Relaxed structures from a DFT study of randomly placed Al atoms on Ru sites in Ru (P63/mmc); 6.2 per 100 lattice sites

They can include metastable forms, forms that only their symmetry keeps from distorting, and reference structures, such as a clean host or a free molecule. Many lattices were held, and may come from another functional. Learned potentials proposed many of the starting structures, and made any amorphous part.

A periodic cell (12 Al and 180 Ru atoms), relaxed in PBEsol with the lattice free:
192
Lattice="5.3744 -9.3001 -8.5071 10.7445 -0.0097 8.5152 -5.3652 -9.3038 8.517" pbc="T T T"
Ru 5.379 -10.83 -5.298
Ru 4.027 -8.523 -5.343
Ru 6.705 -8.537 -5.344
Ru 2.691 -12.403 -3.156
Ru 5.396 -12.411 -3.2
Ru 4.025 -10.07 -3.237
Ru 6.733 -10.065 -3.233
Ru 9.408 -10.079 -3.215
Ru 5.377 -7.756 -3.234
Ru 2.684 -7.738 -3.223
Ru 8.042 -7.731 -3.236
Ru 4.015 -5.452 -3.236
Al 2.702 -15.484 -1.071
Ru 1.34 -13.16 -1.059
Ru 6.732 -13.173 -1.069
Ru 4.03 -13.147 -1.083
Al 5.37 -10.852 -1.101
Ru 8.056 -10.836 -1.065
Ru 10.739 -10.85 -1.066
Al 1.336 -8.569 -1.06
Ru 4.049 -8.52 -1.068
Ru 6.694 -8.512 -1.061
Al 9.418 -8.498 -1.096
Ru 12.115 -8.537 -1.062
Ru 2.699 -6.227 -1.05
Al 5.356 -6.174 -1.057
Ru 8.063 -6.213 -1.075
Ru 1.346 -3.856 -1.062
Ru 2.708 -10.851 -1.043
Ru 3.997 -3.869 -1.031
Ru 0.01 -3.102 1.037
Ru 5.371 -3.1 1.021
Ru 0.011 -17.054 1.073
Ru 2.688 -17.047 1.1
Ru 4.041 -14.761 1.1
Ru 6.749 -14.761 1.07
Ru 1.357 -14.724 1.089
Ru 0.012 -12.408 1.103
Ru 2.669 -12.393 1.059
Al 5.372 -12.445 1.109
Ru 8.082 -12.421 1.081
Ru 10.738 -12.434 1.074
Ru 1.356 -10.081 1.111
Ru 4.032 -10.081 1.113
Ru 6.706 -10.089 1.079
Al 9.417 -10.102 1.116
Ru 12.116 -10.079 1.056
Ru 14.76 -10.086 1.07
Ru -0.001 -7.755 1.132
Ru 2.696 -7.771 1.093
Ru 5.374 -7.767 1.107
Ru 8.049 -7.776 1.091
Ru 10.756 -7.756 1.088
Ru 13.431 -7.758 1.082
Ru 1.348 -5.433 1.086
Ru 4.027 -5.427 1.108
Ru 6.742 -5.439 1.075
Ru 9.403 -5.447 1.072
Ru 2.682 -3.103 1.079
Ru 1.344 -0.767 1.064
Ru 4.042 -17.838 3.227
Ru 0.005 -15.507 3.216
Ru 2.697 -15.503 3.171
Ru 5.38 -15.496 3.201
Ru 8.065 -15.507 3.213
Ru -1.344 -13.178 3.162
Ru 1.346 -13.173 3.178
Ru 6.728 -13.193 3.243
Ru 9.423 -13.182 3.2
Ru 12.076 -13.195 3.187
Ru 0.005 -10.859 3.186
Ru 2.697 -10.86 3.21
Ru 5.376 -10.857 3.235
Ru 8.056 -10.872 3.244
Ru 10.751 -10.877 3.233
Ru 13.431 -10.854 3.192
Ru 12.098 -8.555 3.206
Ru -1.337 -8.527 3.202
Ru 1.345 -8.521 3.193
Ru 4.041 -8.527 3.223
Ru 6.726 -8.54 3.218
Ru 9.387 -8.527 3.228
Ru 0.02 -6.206 3.196
Ru 2.691 -6.204 3.218
Ru 5.362 -6.214 3.176
Ru 8.076 -6.219 3.203
Ru 10.741 -6.209 3.214
Ru 13.431 -6.206 3.175
Al -1.343 -3.876 3.191
Ru 1.377 -3.884 3.19
Ru 4.002 -3.881 3.213
Al 6.714 -3.882 3.197
Ru 9.422 -3.888 3.189
Ru 2.688 -1.554 3.16
Ru 5.371 -1.538 3.187
Ru 4.029 -13.188 3.25
Ru 8.061 -17.062 5.331
Ru 5.388 -17.049 5.28
Ru 1.358 -14.757 5.291
Ru 6.726 -14.742 5.336
Ru 9.405 -14.736 5.327
Ru 12.088 -14.74 5.304
Ru -2.698 -12.397 5.316
Al 0.006 -12.415 5.338
Ru 2.7 -12.399 5.319
Ru 5.37 -12.413 5.311
Ru 8.066 -12.41 5.348
Ru 10.753 -12.415 5.347
Ru -1.355 -10.066 5.314
Ru 1.363 -10.071 5.322
Ru 6.729 -10.075 5.342
Ru 9.411 -10.084 5.308
Ru 12.109 -10.094 5.29
Ru -2.675 -7.768 5.287
Ru 0.004 -7.752 5.343
Ru 2.683 -7.763 5.308
Ru 5.382 -7.753 5.313
Ru 8.061 -7.751 5.335
Ru 10.755 -7.755 5.288
Ru -1.323 -5.428 5.325
Ru 1.345 -5.43 5.311
Ru 4.039 -5.429 5.336
Ru 9.396 -5.422 5.281
Ru 12.092 -5.434 5.301
Ru 2.694 -3.091 5.335
Ru 5.372 -3.105 5.34
Ru 10.753 -3.118 5.331
Ru 6.712 -0.777 5.326
Ru 4.034 -14.743 5.352
Ru 4.029 -10.079 5.356
Ru 6.723 -5.433 5.363
Ru 8.065 -3.112 5.357
Ru 9.396 -17.833 7.448
Ru 9.418 -13.175 7.448
Ru -2.677 -10.876 7.439
Ru 2.684 -10.87 7.413
Ru 5.381 -10.863 7.43
Ru -4.035 -8.533 7.44
Ru 1.353 -8.536 7.441
Ru 4.037 -8.521 7.435
Ru 9.389 -8.54 7.45
Ru 2.675 -6.195 7.444
Ru 6.715 -3.873 7.424
Ru 8.062 -1.56 7.444
Ru 5.371 -15.479 7.453
Ru 8.074 -15.515 7.452
Ru 10.731 -15.52 7.473
Ru 1.364 -13.17 7.501
Ru 4.036 -13.185 7.46
Ru 6.717 -13.195 7.453
Ru 8.076 -10.853 7.458
Ru 10.748 -10.888 7.465
Ru -0.005 -10.845 7.478
Ru -1.322 -8.536 7.468
Ru 6.728 -8.53 7.453
Ru 0.032 -6.21 7.453
Ru 5.391 -6.21 7.452
Ru 8.037 -6.212 7.475
Al 10.726 -6.179 7.453
Ru 4.027 -3.875 7.463
Ru 9.399 -3.856 7.469
Ru 10.757 -1.532 7.456
Ru 6.708 -14.743 9.594
Ru 9.408 -14.735 9.572
Ru 2.702 -12.433 9.576
Ru 5.387 -12.433 9.582
Ru 8.055 -12.407 9.587
Ru -1.325 -10.079 9.589
Ru 1.33 -10.076 9.603
Al 4.037 -10.088 9.571
Ru 6.741 -10.08 9.596
Ru 9.392 -10.089 9.566
Ru 5.396 -7.753 9.597
Ru 8.07 -7.761 9.581
Ru 0.008 -7.747 9.58
Ru 2.672 -7.733 9.58
Ru 4.031 -5.438 9.565
Ru 6.707 -5.434 9.591
Ru 9.392 -5.427 9.579
Ru 8.051 -3.101 9.553
Ru 6.713 -13.183 11.707
Ru 5.379 -10.866 11.745
Ru 8.071 -10.863 11.718
Ru 2.688 -10.841 11.725
Ru 1.356 -8.538 11.7
Ru 4.032 -8.547 11.738
Ru 6.725 -8.528 11.699
Ru 5.375 -6.217 11.711
Ru 8.048 -6.22 11.738
Ru 4.032 -10.088 13.822
Ru 6.728 -10.079 13.84
Ru 5.38 -7.756 13.85

A periodic cell (12 Al and 180 Ru atoms), relaxed in PBEsol with the lattice free:
192
Lattice="-8.0549 9.2981 -4.2585 -2.6838 4.6461 12.7671 10.7485 9.305 -0.0017" pbc="T T T"
Ru -6.709 8.526 -3.235
Ru -5.367 10.85 -3.189
Ru -2.689 10.857 -3.207
Ru -4.031 13.177 -3.194
Ru -1.33 13.181 -3.213
Ru 0.007 15.503 -3.195
Ru 2.684 15.502 -3.231
Ru 1.355 17.815 -3.216
Al -4.005 5.4 -1.111
Ru -1.303 5.427 -1.074
Ru 1.342 5.449 -1.061
Ru -5.355 7.735 -1.106
Ru -0.021 7.732 -1.076
Ru 2.688 7.729 -1.062
Ru -2.691 7.762 -1.057
Ru -6.7 10.072 -1.072
Ru -4.019 10.076 -1.08
Ru -1.368 10.053 -1.084
Al 1.289 10.094 -1.054
Al 4.078 10.104 -1.054
Ru -5.375 12.386 -1.086
Ru -0.012 12.434 -1.081
Ru 8.087 12.388 -1.058
Ru -1.334 14.72 -1.075
Ru 1.351 14.702 -1.065
Ru 4.031 14.722 -1.075
Ru -0.009 17.044 -1.081
Al 2.69 17.056 -1.064
Ru 6.749 10.069 -1.042
Ru -2.676 12.394 -1.047
Ru 2.673 12.403 -1.044
Ru 5.369 12.422 -1.015
Ru -1.34 8.527 1.049
Ru -8.042 10.832 1.024
Ru -2.697 10.836 1.024
Ru -6.708 13.178 1.03
Ru -4.032 13.182 1.023
Ru -1.349 13.183 1.03
Ru 1.335 13.165 1.045
Ru 0.024 15.502 1.046
Ru -1.341 17.831 1.048
Ru 0.009 1.555 1.077
Ru -1.34 3.879 1.066
Ru 1.342 3.875 1.06
Ru -2.71 6.182 1.053
Ru -0.015 6.203 1.085
Ru 2.685 6.2 1.053
Ru 5.372 6.198 1.083
Ru -4.018 8.531 1.055
Ru 1.361 8.522 1.083
Ru 4.029 8.526 1.098
Ru 6.716 8.522 1.055
Ru -6.743 8.558 1.09
Ru -5.376 10.848 1.061
Ru -0.017 10.85 1.113
Ru 2.691 10.84 1.101
Ru 5.394 10.833 1.101
Ru 8.058 10.863 1.051
Ru 4.015 13.153 1.067
Ru 6.725 13.217 1.075
Ru -2.68 15.495 1.064
Ru 2.658 15.514 1.092
Al 5.312 15.544 1.069
Ru 1.345 17.83 1.109
Ru 5.359 12.379 3.15
Ru 0.003 3.099 3.204
Al -4.015 5.41 3.241
Ru -1.326 5.415 3.189
Ru 1.336 5.431 3.18
Ru 4.026 5.435 3.187
Ru 2.688 7.744 3.204
Ru 5.389 7.748 3.196
Ru -5.367 7.777 3.22
Ru -2.681 7.762 3.184
Ru -0.011 7.761 3.194
Ru -6.686 10.047 3.213
Ru -1.34 10.04 3.163
Ru -4.04 10.065 3.182
Ru 1.34 10.073 3.162
Ru 4.044 10.088 3.186
Ru 6.735 10.071 3.207
Ru 9.394 10.098 3.17
Al -8.042 12.393 3.168
Ru -5.367 12.384 3.183
Al -2.686 12.396 3.187
Ru 0.014 12.401 3.163
Ru 2.673 12.399 3.169
Ru 8.086 12.37 3.187
Ru -4.027 14.75 3.181
Ru -1.333 14.748 3.177
Ru 1.36 14.716 3.198
Ru 4.013 14.723 3.196
Ru -2.68 17.049 3.189
Ru 0.003 17.048 3.188
Ru 2.696 17.055 3.175
Ru 1.329 19.368 3.203
Ru -1.361 3.874 5.28
Ru 0.011 6.195 5.334
Ru 2.68 6.208 5.307
Ru -4.014 8.513 5.322
Ru -1.34 8.509 5.32
Ru 1.356 8.518 5.314
Ru 4.029 8.527 5.308
Ru -8.055 10.85 5.33
Al -0.007 10.844 5.314
Ru 2.704 10.848 5.326
Ru 5.374 10.824 5.33
Ru -5.352 10.857 5.309
Ru 8.067 10.856 5.319
Ru -9.396 13.176 5.336
Ru -4.016 13.181 5.349
Ru 1.351 13.185 5.336
Al 4.057 13.174 5.321
Ru -5.367 15.504 5.318
Ru -2.668 15.481 5.316
Ru 0.007 15.495 5.299
Ru 2.669 15.5 5.306
Ru -4.028 17.832 5.314
Ru -1.34 17.823 5.316
Ru 1.36 17.815 5.337
Ru 4.036 17.835 5.314
Ru -0.002 20.162 5.305
Ru -2.662 6.212 5.354
Ru -2.707 10.853 5.356
Ru -6.703 13.172 5.351
Ru -1.336 13.203 5.36
Ru 6.753 13.166 5.353
Ru 5.4 15.534 5.358
Ru -5.365 7.756 7.414
Ru 0.005 7.754 7.443
Ru -4.021 10.069 7.431
Ru 4.029 10.076 7.437
Ru -8.051 12.398 7.41
Ru -5.359 12.402 7.446
Ru -2.677 12.401 7.433
Ru -6.711 14.734 7.447
Ru -4.033 14.732 7.438
Ru 4.034 14.72 7.444
Ru 6.734 14.721 7.398
Ru 2.703 17.044 7.39
Ru -2.685 17.052 7.42
Ru 0.007 17.051 7.412
Ru -1.336 19.367 7.445
Ru 1.349 19.37 7.405
Ru -1.333 5.438 7.467
Ru 1.356 5.45 7.454
Ru -2.671 7.734 7.478
Ru 2.694 7.726 7.465
Ru -6.705 10.073 7.463
Ru -1.337 10.07 7.483
Ru 1.357 10.069 7.484
Ru 6.724 10.072 7.462
Ru 0.009 12.387 7.468
Ru 2.695 12.385 7.48
Ru 5.398 12.4 7.483
Ru 8.05 12.393 7.474
Ru -1.337 14.727 7.46
Ru 1.356 14.726 7.459
Ru -5.367 17.053 7.463
Ru 0.014 21.696 7.477
Ru -8.03 10.859 9.526
Ru -5.354 10.854 9.517
Ru -2.693 15.501 9.54
Ru 0.014 15.474 9.534
Al 5.403 15.494 9.548
Ru 4.049 17.82 9.549
Ru -2.662 6.202 9.593
Ru -0.007 6.196 9.576
Ru -4.017 8.537 9.574
Ru -1.339 8.525 9.588
Ru 1.353 8.519 9.586
Ru -2.691 10.842 9.572
Ru 5.379 10.841 9.595
Ru 0.007 10.851 9.553
Ru 2.7 10.851 9.588
Ru -6.715 13.157 9.573
Ru -4.022 13.176 9.564
Ru -1.326 13.19 9.56
Ru 1.338 13.183 9.564
Ru 4.035 13.165 9.551
Ru 6.725 13.162 9.59
Ru 2.708 15.5 9.554
Ru -1.361 17.822 9.561
Al 1.354 17.822 9.561
Ru -1.334 5.433 11.709
Ru -2.683 7.745 11.721
Ru 0.005 7.747 11.687
Ru 1.338 10.091 11.697
Ru 4.026 10.088 11.691
Ru 2.705 12.386 11.698
Ru 5.377 12.398 11.69
Ru 6.705 14.732 11.728

A periodic cell (12 Al and 180 Ru atoms), relaxed in PBEsol with the lattice free:
192
Lattice="1.3409 -2.3282 12.7641 -12.0906 -6.9767 0.0039 6.7155 -11.6227 -4.2525" pbc="T T T"
Ru -5.37 -17.059 -3.191
Ru -2.688 -17.05 -3.2
Ru -4.031 -14.725 -3.168
Ru -1.351 -14.729 -3.204
Ru 1.324 -14.749 -3.223
Ru -0.028 -12.386 -3.159
Al 2.677 -12.408 -3.194
Ru 5.398 -12.394 -3.195
Ru 4.048 -10.068 -3.186
Ru -4.037 -17.834 -1.052
Ru -5.375 -15.504 -1.09
Ru -2.68 -15.501 -1.114
Ru -0.032 -15.505 -1.063
Ru -6.706 -13.184 -1.078
Ru -4.041 -13.173 -1.107
Ru -1.355 -13.18 -1.089
Ru 1.322 -13.162 -1.051
Ru 4.044 -13.161 -1.056
Ru -5.377 -10.852 -1.061
Ru 0.006 -10.859 -1.077
Ru 5.377 -10.863 -1.08
Ru -8.061 -10.843 -1.107
Ru -6.713 -8.521 -1.053
Ru -4.036 -8.523 -1.083
Ru -1.345 -8.516 -1.056
Ru 1.345 -8.527 -1.061
Ru 4.033 -8.513 -1.059
Ru -2.691 -6.206 -1.069
Ru 0.002 -6.204 -1.069
Ru 2.687 -6.214 -1.073
Ru 1.353 -3.878 -1.073
Ru 2.694 -10.866 -1.041
Ru -2.692 -10.849 -1.045
Al -4.036 -14.735 1.049
Ru -2.71 -12.4 1.039
Ru 2.71 -12.407 1.046
Ru 5.367 -12.41 1.047
Ru -4.032 -10.071 1.037
Ru -1.364 -10.054 1.023
Ru -4.026 -5.414 1.044
Ru -1.345 -5.412 1.019
Ru -2.684 -3.114 1.011
Ru 0.016 -3.088 1.021
Ru -5.381 -17.057 1.086
Ru -2.69 -17.053 1.051
Ru -6.736 -14.728 1.059
Ru -1.339 -14.73 1.066
Ru 1.316 -14.741 1.093
Al -8.073 -12.394 1.071
Ru -5.364 -12.387 1.068
Al 0.001 -12.392 1.078
Ru -9.422 -10.07 1.054
Ru -6.696 -10.07 1.07
Ru 1.36 -10.062 1.055
Ru 4.025 -10.073 1.069
Ru -10.752 -7.761 1.07
Ru -8.058 -7.766 1.06
Ru -5.384 -7.755 1.075
Ru -2.688 -7.763 1.066
Ru 0.004 -7.754 1.073
Ru 2.693 -7.79 1.069
Ru -6.718 -5.414 1.064
Ru 1.316 -5.408 1.055
Ru 5.383 -10.863 3.148
Ru -4.043 -17.844 3.176
Al -1.342 -17.829 3.186
Ru -5.37 -15.487 3.19
Ru -2.691 -15.482 3.215
Ru -0.008 -15.462 3.202
Ru 2.683 -15.506 3.167
Ru -6.713 -13.173 3.236
Ru -4.03 -13.188 3.217
Ru -1.329 -13.196 3.232
Ru 1.337 -13.186 3.243
Ru 4.028 -13.174 3.202
Ru 6.713 -13.17 3.217
Ru -5.386 -10.852 3.191
Ru 0.036 -10.852 3.23
Ru -8.061 -10.838 3.215
Al -2.683 -10.842 3.198
Ru 2.671 -10.85 3.181
Ru -9.409 -8.532 3.188
Ru -6.701 -8.52 3.196
Ru -4.028 -8.486 3.186
Ru -1.354 -8.479 3.176
Ru 1.349 -8.529 3.157
Ru 4.029 -8.526 3.192
Ru -8.066 -6.205 3.211
Ru -5.389 -6.216 3.177
Ru -2.674 -6.208 3.185
Ru 0.011 -6.208 3.151
Ru 2.677 -6.205 3.217
Al -4.072 -3.86 3.192
Ru 1.378 -3.888 3.192
Al -1.284 -3.831 3.163
Ru 0.024 -1.512 3.197
Ru -4.032 -19.401 5.336
Al -5.384 -17.048 5.316
Ru -0.019 -17.043 5.339
Ru -6.752 -14.731 5.316
Ru -4.018 -14.709 5.314
Ru -1.349 -14.732 5.327
Ru 1.343 -14.732 5.333
Ru 4.022 -14.716 5.347
Ru -8.07 -12.408 5.282
Ru -5.367 -12.394 5.3
Ru -0.004 -12.4 5.307
Ru 2.686 -12.391 5.318
Ru 5.372 -12.425 5.307
Ru -9.414 -10.088 5.332
Ru -6.713 -10.075 5.331
Ru -1.336 -10.092 5.347
Ru 1.357 -10.099 5.328
Ru 4.003 -10.077 5.305
Ru -10.756 -7.763 5.331
Ru -8.071 -7.752 5.287
Ru -2.721 -7.772 5.329
Al 0.031 -7.785 5.334
Ru 2.712 -7.754 5.331
Ru -5.365 -7.747 5.333
Ru -6.701 -5.426 5.278
Ru -4.074 -5.414 5.348
Ru 1.343 -5.422 5.32
Ru 0.013 -3.086 5.347
Ru -2.679 -17.044 5.35
Ru -2.69 -12.394 5.364
Ru -4.035 -10.049 5.352
Al -1.361 -5.415 5.359
Ru -2.695 -3.091 5.363
Ru -1.344 -17.832 7.427
Ru -2.693 -15.497 7.448
Ru 2.675 -15.498 7.406
Al -6.719 -13.174 7.449
Ru 1.34 -13.176 7.447
Ru 4.026 -13.18 7.434
Ru -2.686 -10.851 7.428
Ru -0.002 -10.852 7.442
Ru -8.065 -10.83 7.449
Ru 2.692 -10.85 7.435
Ru 4.011 -8.544 7.448
Ru 2.659 -6.214 7.448
Ru 1.355 -3.882 7.431
Ru -4.04 -17.819 7.481
Ru -5.348 -15.512 7.48
Ru 0.006 -15.499 7.455
Ru -4.011 -13.182 7.463
Ru -1.355 -13.177 7.459
Ru 6.714 -13.181 7.45
Ru -5.384 -10.818 7.452
Ru 5.364 -10.842 7.482
Ru -9.422 -8.554 7.455
Ru -6.708 -8.535 7.457
Ru -4.041 -8.53 7.463
Ru -1.354 -8.517 7.487
Ru 1.346 -8.536 7.49
Ru -5.361 -6.207 7.464
Ru -2.702 -6.21 7.495
Ru 0.021 -6.206 7.512
Ru -1.349 -3.873 7.484
Ru -0.008 -12.395 9.549
Ru -5.389 -17.064 9.555
Ru -6.724 -14.738 9.63
Ru -4.037 -14.722 9.574
Ru -1.335 -14.723 9.561
Ru -8.073 -12.399 9.592
Ru -5.377 -12.393 9.586
Ru -2.686 -12.403 9.589
Ru 2.664 -12.396 9.57
Ru -9.412 -10.066 9.581
Ru -6.717 -10.082 9.581
Ru -4.033 -10.078 9.579
Ru -1.35 -10.088 9.581
Ru 1.35 -10.101 9.594
Ru 4.015 -10.086 9.572
Ru -8.068 -7.757 9.609
Ru -5.379 -7.755 9.585
Ru -2.696 -7.758 9.596
Ru -0.006 -7.759 9.58
Ru 2.689 -7.748 9.58
Ru -4.038 -5.429 9.573
Ru -1.356 -5.434 9.559
Ru 1.345 -5.431 9.592
Ru 0.01 -3.102 9.582
Ru -8.061 -10.848 11.706
Ru -9.408 -8.532 11.718
Ru -6.712 -8.539 11.722
Ru -4.035 -8.529 11.702
Ru -5.38 -6.206 11.707
Ru -2.693 -6.206 11.706
Ru 0.001 -6.206 11.703
Ru -1.342 -3.873 11.669
Ru 1.347 -3.873 11.682
